Relaxed structures from a DFT study of an adlayer of PhMe on Mo(110)

They can include metastable forms and reference structures, such as a clean host or a free molecule. Learned potentials proposed many of the starting structures, and made any amorphous part.

A slab (C35H40Mo100), relaxed in rev-vdW-DF2 with the first 50 atoms held:
175
Lattice="13.6343 0 0 -4.5448 12.8545 0 0 0 25" pbc="T T F"
Mo 0 0 6
Mo 2.727 0 6
Mo 5.454 0 6
Mo 8.181 0 6
Mo 10.907 0 6
Mo -0.909 2.571 6
Mo 1.818 2.571 6
Mo 4.545 2.571 6
Mo 7.272 2.571 6
Mo 9.998 2.571 6
Mo -1.818 5.142 6
Mo 0.909 5.142 6
Mo 3.636 5.142 6
Mo 6.363 5.142 6
Mo 9.089 5.142 6
Mo -2.727 7.713 6
Mo 0 7.713 6
Mo 2.727 7.713 6
Mo 5.454 7.713 6
Mo 8.181 7.713 6
Mo -3.636 10.284 6
Mo -0.909 10.284 6
Mo 1.818 10.284 6
Mo 4.545 10.284 6
Mo 7.272 10.284 6
Mo 0.909 1.286 8.226
Mo 3.636 1.286 8.226
Mo 6.363 1.286 8.226
Mo 9.089 1.286 8.226
Mo 11.816 1.286 8.226
Mo 0 3.856 8.226
Mo 2.727 3.856 8.226
Mo 5.454 3.856 8.226
Mo 8.181 3.856 8.226
Mo 10.907 3.856 8.226
Mo -0.909 6.427 8.226
Mo 1.818 6.427 8.226
Mo 4.545 6.427 8.226
Mo 7.272 6.427 8.226
Mo 9.999 6.427 8.226
Mo -1.818 8.998 8.226
Mo 0.909 8.998 8.226
Mo 3.636 8.998 8.226
Mo 6.363 8.998 8.226
Mo 9.089 8.998 8.226
Mo -2.727 11.569 8.226
Mo 0 11.569 8.226
Mo 2.727 11.569 8.226
Mo 5.454 11.569 8.226
Mo 8.181 11.569 8.226
Mo 1.832 2.567 10.424
Mo 7.287 2.591 10.424
Mo 9.991 2.572 10.447
Mo 3.645 5.136 10.43
Mo 11.8 5.137 10.443
Mo 5.45 7.71 10.424
Mo 1.79 10.291 10.427
Mo 7.284 10.273 10.424
Mo -4.525 12.839 10.432
Mo 0.911 12.83 10.448
Mo 8.174 0.019 10.452
Mo -0.893 2.556 10.454
Mo 4.556 2.568 10.46
Mo 0.892 5.15 10.461
Mo 6.355 5.139 10.465
Mo 9.079 5.16 10.479
Mo -2.711 7.692 10.469
Mo -0.02 7.716 10.455
Mo 2.719 7.717 10.467
Mo 8.184 7.726 10.466
Mo -3.628 10.257 10.487
Mo -0.918 10.295 10.477
Mo 4.537 10.295 10.466
Mo 6.378 12.838 10.454
Mo -1.805 12.853 10.484
Mo 0.037 3.825 12.547
Mo 9.113 1.233 12.597
Mo 11.791 1.293 12.576
Mo 3.643 1.366 12.593
Mo 6.381 1.365 12.589
Mo 10.962 3.765 12.626
Mo 2.736 3.868 12.567
Mo 5.457 3.899 12.568
Mo 1.841 6.35 12.574
Mo 9.965 6.367 12.62
Mo 9.093 8.946 12.587
Mo 0.865 8.984 12.647
Mo 3.597 9.033 12.563
Mo 5.47 11.563 12.569
Mo 0.924 1.26 12.697
Mo 8.228 3.857 12.659
Mo -0.915 6.386 12.724
Mo 4.526 6.46 12.743
Mo 7.24 6.466 12.745
Mo 6.347 9.011 12.655
Mo -2.721 11.518 12.745
Mo 2.78 11.547 12.732
Mo 0.117 11.633 12.716
Mo 8.186 11.57 12.67
Mo -1.839 8.972 12.759
C 7.516 0.764 14.542
C 9.737 4.544 14.46
H 9.766 5.696 14.542
C 0.631 7.015 14.489
C 12.925 0.544 14.578
C 5.051 0.951 14.602
C 4.75 8.243 14.58
C 6.333 1.589 14.748
H 11.9 4.368 14.737
H 1.527 6.375 14.696
H 8.486 1.236 14.819
H 12.039 1.171 14.823
H 7.558 4.442 14.816
C 5.836 6.042 14.761
C 7.204 8.13 14.81
C 0.838 8.446 14.77
H 3.854 8.851 14.839
C 6.019 8.931 14.834
C -0.367 9.236 14.789
C 0.359 12.375 14.847
C 1.71 0.28 14.883
C 0.587 1.17 14.882
H 4.201 1.615 14.857
C 7.15 6.68 14.901
C 4.598 6.809 14.897
C 9.331 11.131 14.867
C 1.584 11.61 14.927
C -2.968 11.692 14.927
C 8.175 11.97 14.854
C 2.904 12.178 14.874
C 10.945 3.89 14.979
C 8.516 3.963 15.04
C -0.579 6.398 15.048
C -1.67 8.599 14.976
H 6.381 2.604 15.13
H 5.766 5.022 15.171
H 8.138 8.576 15.168
H 9.225 10.109 15.236
H -0.315 10.238 15.195
H 2.632 0.686 15.292
H 0.025 3.23 15.304
C -1.685 7.208 15.343
H 6.028 9.903 15.326
H 7.259 11.644 15.35
H 1.691 8.738 15.389
H 1.533 10.639 15.413
H -0.475 5.434 15.549
H 7.905 6.198 15.526
H -2.433 9.205 15.472
H -2.205 11.132 15.469
H 4.965 11.953 15.502
H -0.468 12.064 15.489
H 1.725 2.844 15.618
C 0.7 2.443 15.683
C 3.95 11.67 15.838
H 3.41 5.323 15.942
C 3.694 6.385 16.032
H 3.914 10.578 15.955
C 10.924 3.012 16.067
H 2.776 6.986 16.082
H 9.922 7.21 16.119
C 8.554 3.151 16.18
C 10.921 6.819 16.369
H 11.876 2.66 16.47
H 10.857 5.74 16.546
C 9.744 2.657 16.722
H 7.616 2.9 16.679
H 0.465 2.272 16.753
H 3.799 12.118 16.84
H 4.22 6.518 16.997
H -2.417 7.298 17.319
H 10.416 0.938 17.849
C 9.763 1.817 17.97
H 8.756 1.459 18.224
H 10.143 2.385 18.835

A slab (C35H40Mo100), relaxed in rev-vdW-DF2 with the first 50 atoms held:
175
Lattice="13.6343 0 0 -4.5448 12.8545 0 0 0 25" pbc="T T F"
Mo 0 0 6
Mo 2.727 0 6
Mo 5.454 0 6
Mo 8.181 0 6
Mo 10.907 0 6
Mo -0.909 2.571 6
Mo 1.818 2.571 6
Mo 4.545 2.571 6
Mo 7.272 2.571 6
Mo 9.998 2.571 6
Mo -1.818 5.142 6
Mo 0.909 5.142 6
Mo 3.636 5.142 6
Mo 6.363 5.142 6
Mo 9.089 5.142 6
Mo -2.727 7.713 6
Mo 0 7.713 6
Mo 2.727 7.713 6
Mo 5.454 7.713 6
Mo 8.181 7.713 6
Mo -3.636 10.284 6
Mo -0.909 10.284 6
Mo 1.818 10.284 6
Mo 4.545 10.284 6
Mo 7.272 10.284 6
Mo 0.909 1.286 8.226
Mo 3.636 1.286 8.226
Mo 6.363 1.286 8.226
Mo 9.089 1.286 8.226
Mo 11.816 1.286 8.226
Mo 0 3.856 8.226
Mo 2.727 3.856 8.226
Mo 5.454 3.856 8.226
Mo 8.181 3.856 8.226
Mo 10.907 3.856 8.226
Mo -0.909 6.427 8.226
Mo 1.818 6.427 8.226
Mo 4.545 6.427 8.226
Mo 7.272 6.427 8.226
Mo 9.999 6.427 8.226
Mo -1.818 8.998 8.226
Mo 0.909 8.998 8.226
Mo 3.636 8.998 8.226
Mo 6.363 8.998 8.226
Mo 9.089 8.998 8.226
Mo -2.727 11.569 8.226
Mo 0 11.569 8.226
Mo 2.727 11.569 8.226
Mo 5.454 11.569 8.226
Mo 8.181 11.569 8.226
Mo 5.447 0.022 10.447
Mo -0.902 2.572 10.44
Mo 9.092 5.141 10.413
Mo -2.704 7.725 10.444
Mo 0.003 7.716 10.434
Mo 2.733 7.702 10.418
Mo 5.45 7.72 10.44
Mo 8.178 7.707 10.442
Mo -0.93 10.3 10.415
Mo 4.558 10.275 10.419
Mo 9.989 10.29 10.45
Mo -1.805 12.849 10.433
Mo 6.392 12.851 10.447
Mo 0.013 0.014 10.456
Mo 7.257 2.55 10.452
Mo 1.843 2.571 10.475
Mo 4.568 2.559 10.456
Mo 10.017 2.56 10.491
Mo 0.885 5.145 10.466
Mo 3.635 5.13 10.484
Mo 6.363 5.147 10.478
Mo 11.802 5.147 10.48
Mo 1.814 10.305 10.459
Mo 7.265 10.275 10.459
Mo 3.633 12.852 10.485
Mo 0.88 9.012 12.509
Mo 0.878 1.323 12.573
Mo 9.139 1.271 12.617
Mo 0.017 3.826 12.588
Mo 11.001 3.842 12.599
Mo 2.729 3.87 12.605
Mo 8.229 3.858 12.61
Mo 7.196 6.421 12.585
Mo 9.908 6.388 12.598
Mo -1.808 8.917 12.617
Mo 3.627 8.987 12.628
Mo 6.424 8.974 12.574
Mo 9.156 8.961 12.642
Mo 2.724 11.56 12.566
Mo 3.65 1.25 12.654
Mo 5.441 3.85 12.736
Mo 1.819 6.447 12.673
Mo 4.553 6.475 12.748
Mo 0.038 11.526 12.737
Mo 5.418 11.543 12.664
Mo 8.234 11.518 12.679
Mo -2.679 11.583 12.669
Mo 11.825 1.198 12.768
Mo 6.41 1.321 12.795
Mo -0.919 6.418 12.829
C 2.055 0.457 14.512
C 8.239 2.47 14.514
C 10.977 5.686 14.521
C 1.934 8.227 14.49
C 6.644 10.62 14.532
C 7.168 4.696 14.556
C 4.49 0.219 14.673
C 8.368 3.892 14.732
C 9.571 7.735 14.694
C -1.572 7.886 14.715
C -2.9 8.57 14.676
H 1.027 8.837 14.685
H 1.204 1.127 14.773
C 3.335 1.088 14.778
H 9.183 2.002 14.8
H 11.022 4.615 14.825
H 7.207 5.774 14.823
C 9.699 6.327 14.783
C 3.178 8.919 14.798
H 6.639 9.535 14.768
C 7.944 11.238 14.798
C -2.633 11.898 14.835
C 7.992 12.69 14.843
C 5.55 12.797 14.83
H 3.245 3.857 14.868
C 5.899 4.063 14.87
C -1.442 6.425 14.947
C 1.812 6.828 14.859
C 4.344 8.11 14.87
C -1.448 11.107 14.867
C 5.462 11.373 14.863
C -0.123 11.642 14.917
H 5.437 0.588 15.011
C 11.36 0.675 14.951
C 7.029 1.782 14.978
C 5.88 2.652 14.985
C 2.97 6.026 14.981
C 4.276 6.664 14.952
H 8.629 8.151 15.079
H 0.87 6.435 15.204
H 13.421 0.252 15.316
H 9.221 0.411 15.259
H 9.239 4.207 15.295
H 8.921 5.831 15.338
H -0.811 8.445 15.268
H 5.248 8.548 15.289
H -3.021 9.48 15.259
H 3.134 9.878 15.308
H -1.515 10.133 15.325
H 4.595 10.893 15.306
H 3.332 1.974 15.411
H 8.652 10.656 15.393
H -3.496 11.541 15.386
H 5.019 2.289 15.532
C 2.778 4.635 15.521
H 5.16 4.584 15.461
H 5.092 6.222 15.522
H 1.71 4.399 15.621
H 1.844 11.285 15.767
H 12.415 2.31 15.901
H 10.657 2.523 15.918
C 11.458 1.773 15.997
C 0.788 11.091 15.989
H 0.654 10.01 16.128
H 3.143 12.853 16.145
C 7.206 0.977 16.27
H -0.583 4.906 16.258
C -0.946 5.946 16.304
H 3.26 4.507 16.508
H -0.154 6.575 16.734
H 6.247 0.802 16.777
H 11.403 1.34 17.016
H 7.825 1.572 16.969
H -1.791 5.972 17.018
H 0.558 11.567 16.962

A slab (C35H40Mo100), relaxed in rev-vdW-DF2 with the first 50 atoms held:
175
Lattice="13.6343 0 0 -4.5448 12.8545 0 0 0 25" pbc="T T F"
Mo 0 0 6
Mo 2.727 0 6
Mo 5.454 0 6
Mo 8.181 0 6
Mo 10.907 0 6
Mo -0.909 2.571 6
Mo 1.818 2.571 6
Mo 4.545 2.571 6
Mo 7.272 2.571 6
Mo 9.998 2.571 6
Mo -1.818 5.142 6
Mo 0.909 5.142 6
Mo 3.636 5.142 6
Mo 6.363 5.142 6
Mo 9.089 5.142 6
Mo -2.727 7.713 6
Mo 0 7.713 6
Mo 2.727 7.713 6
Mo 5.454 7.713 6
Mo 8.181 7.713 6
Mo -3.636 10.284 6
Mo -0.909 10.284 6
Mo 1.818 10.284 6
Mo 4.545 10.284 6
Mo 7.272 10.284 6
Mo 0.909 1.286 8.226
Mo 3.636 1.286 8.226
Mo 6.363 1.286 8.226
Mo 9.089 1.286 8.226
Mo 11.816 1.286 8.226
Mo 0 3.856 8.226
Mo 2.727 3.856 8.226
Mo 5.454 3.856 8.226
Mo 8.181 3.856 8.226
Mo 10.907 3.856 8.226
Mo -0.909 6.427 8.226
Mo 1.818 6.427 8.226
Mo 4.545 6.427 8.226
Mo 7.272 6.427 8.226
Mo 9.999 6.427 8.226
Mo -1.818 8.998 8.226
Mo 0.909 8.998 8.226
Mo 3.636 8.998 8.226
Mo 6.363 8.998 8.226
Mo 9.089 8.998 8.226
Mo -2.727 11.569 8.226
Mo 0 11.569 8.226
Mo 2.727 11.569 8.226
Mo 5.454 11.569 8.226
Mo 8.181 11.569 8.226
Mo -0.002 0.007 10.44
Mo 5.457 0.026 10.444
Mo 4.546 2.575 10.434
Mo 7.294 2.557 10.416
Mo 9.988 2.581 10.434
Mo 3.623 5.144 10.419
Mo 9.113 5.143 10.448
Mo 2.735 7.711 10.44
Mo 5.441 7.722 10.419
Mo -0.91 10.287 10.413
Mo 1.813 10.279 10.442
Mo 7.258 10.31 10.447
Mo 3.645 12.848 10.45
Mo 10.916 0.017 10.456
Mo 1.829 2.55 10.466
Mo -0.917 2.595 10.475
Mo 0.899 5.137 10.484
Mo 6.384 5.145 10.46
Mo 11.798 5.159 10.456
Mo 0.005 7.715 10.478
Mo 8.179 7.709 10.485
Mo 10.892 7.692 10.452
Mo 4.539 10.275 10.459
Mo 9.982 10.298 10.49
Mo -1.809 12.843 10.48
Mo 5.476 3.833 12.51
Mo 0.875 1.291 12.588
Mo 6.283 1.267 12.616
Mo 11.862 1.269 12.572
Mo 0.011 3.863 12.605
Mo 4.537 6.415 12.627
Mo 7.263 6.421 12.566
Mo 0.928 8.925 12.585
Mo -1.832 9.046 12.61
Mo 3.593 9.048 12.574
Mo 9.059 9.04 12.618
Mo -0.007 11.471 12.599
Mo 2.67 11.62 12.642
Mo -2.772 11.652 12.599
Mo 9.087 1.334 12.67
Mo 2.745 3.864 12.674
Mo 8.127 3.878 12.737
Mo 10.87 3.857 12.654
Mo -0.911 6.413 12.736
Mo 1.86 6.451 12.748
Mo 6.349 8.955 12.663
Mo 5.388 11.603 12.68
Mo 3.631 1.272 12.83
Mo 10.017 6.484 12.796
Mo 8.095 11.548 12.767
C 10.655 2.089 14.51
C 4.379 4.559 14.493
C 10.49 8.591 14.515
C 5.07 9.802 14.532
C -1.023 12.247 14.524
C -0.688 8.325 14.557
C 6.324 0.121 14.674
C 5.236 1.146 14.713
H 5.255 3.904 14.688
C 9.618 4.305 14.673
C -1.846 9.188 14.733
C 1.378 11.6 14.694
C 9.371 1.483 14.838
H 11.57 1.51 14.771
C 10.822 3.506 14.777
C 4.62 5.963 14.797
H 0.315 8.722 14.824
H 9.734 9.325 14.8
H 4.049 9.435 14.768
C 7.487 9.492 14.829
C 5.222 11.234 14.797
C 0.007 11.254 14.784
C 6.575 11.761 14.84
H -2.048 11.933 14.829
C 3.816 0.783 14.948
C 8.231 2.337 14.877
C 8.292 3.764 14.919
C 3.099 3.981 14.861
H -0.178 4.348 14.866
C 3.471 6.795 14.869
C -0.862 6.917 14.869
C 6.174 8.937 14.863
C 7.759 10.93 14.95
C 1.96 4.808 14.982
H 9.651 5.321 15.011
C 2.128 6.252 14.952
C -2.185 6.427 14.98
C 10.245 7.221 14.977
H 2.082 10.851 15.081
H 3.039 2.961 15.203
H 7.222 0.31 15.257
H 7.336 1.948 15.338
H 5.512 2.05 15.265
H 5.538 6.239 15.308
H 3.584 7.793 15.287
H 6.008 7.958 15.303
H 8.22 8.823 15.256
H -1.84 10.114 15.294
H -0.203 10.355 15.338
H 6.675 12.733 15.314
H 9.324 0.549 15.386
H 11.658 3.799 15.411
H 4.438 11.707 15.395
C 0.71 4.165 15.52
H 11.394 5.494 15.526
H -0.125 6.395 15.461
H 1.442 6.875 15.522
H 0.842 3.08 15.619
H 7.302 5.506 15.757
H 9.734 10.883 15.92
H 8.945 12.469 15.902
C 7.468 4.446 15.986
C 8.759 11.387 15.997
H 6.491 3.963 16.124
H 8.352 7.25 16.159
H 2.103 1.096 16.266
C 3.205 1.094 16.307
C 9.435 7.12 16.274
H 0.428 4.578 16.506
H 3.541 2.049 16.735
H 9.591 6.156 16.779
H 3.509 0.304 17.021
H 7.99 4.392 16.96
H 9.797 7.899 16.972
H 8.369 11.19 17.016
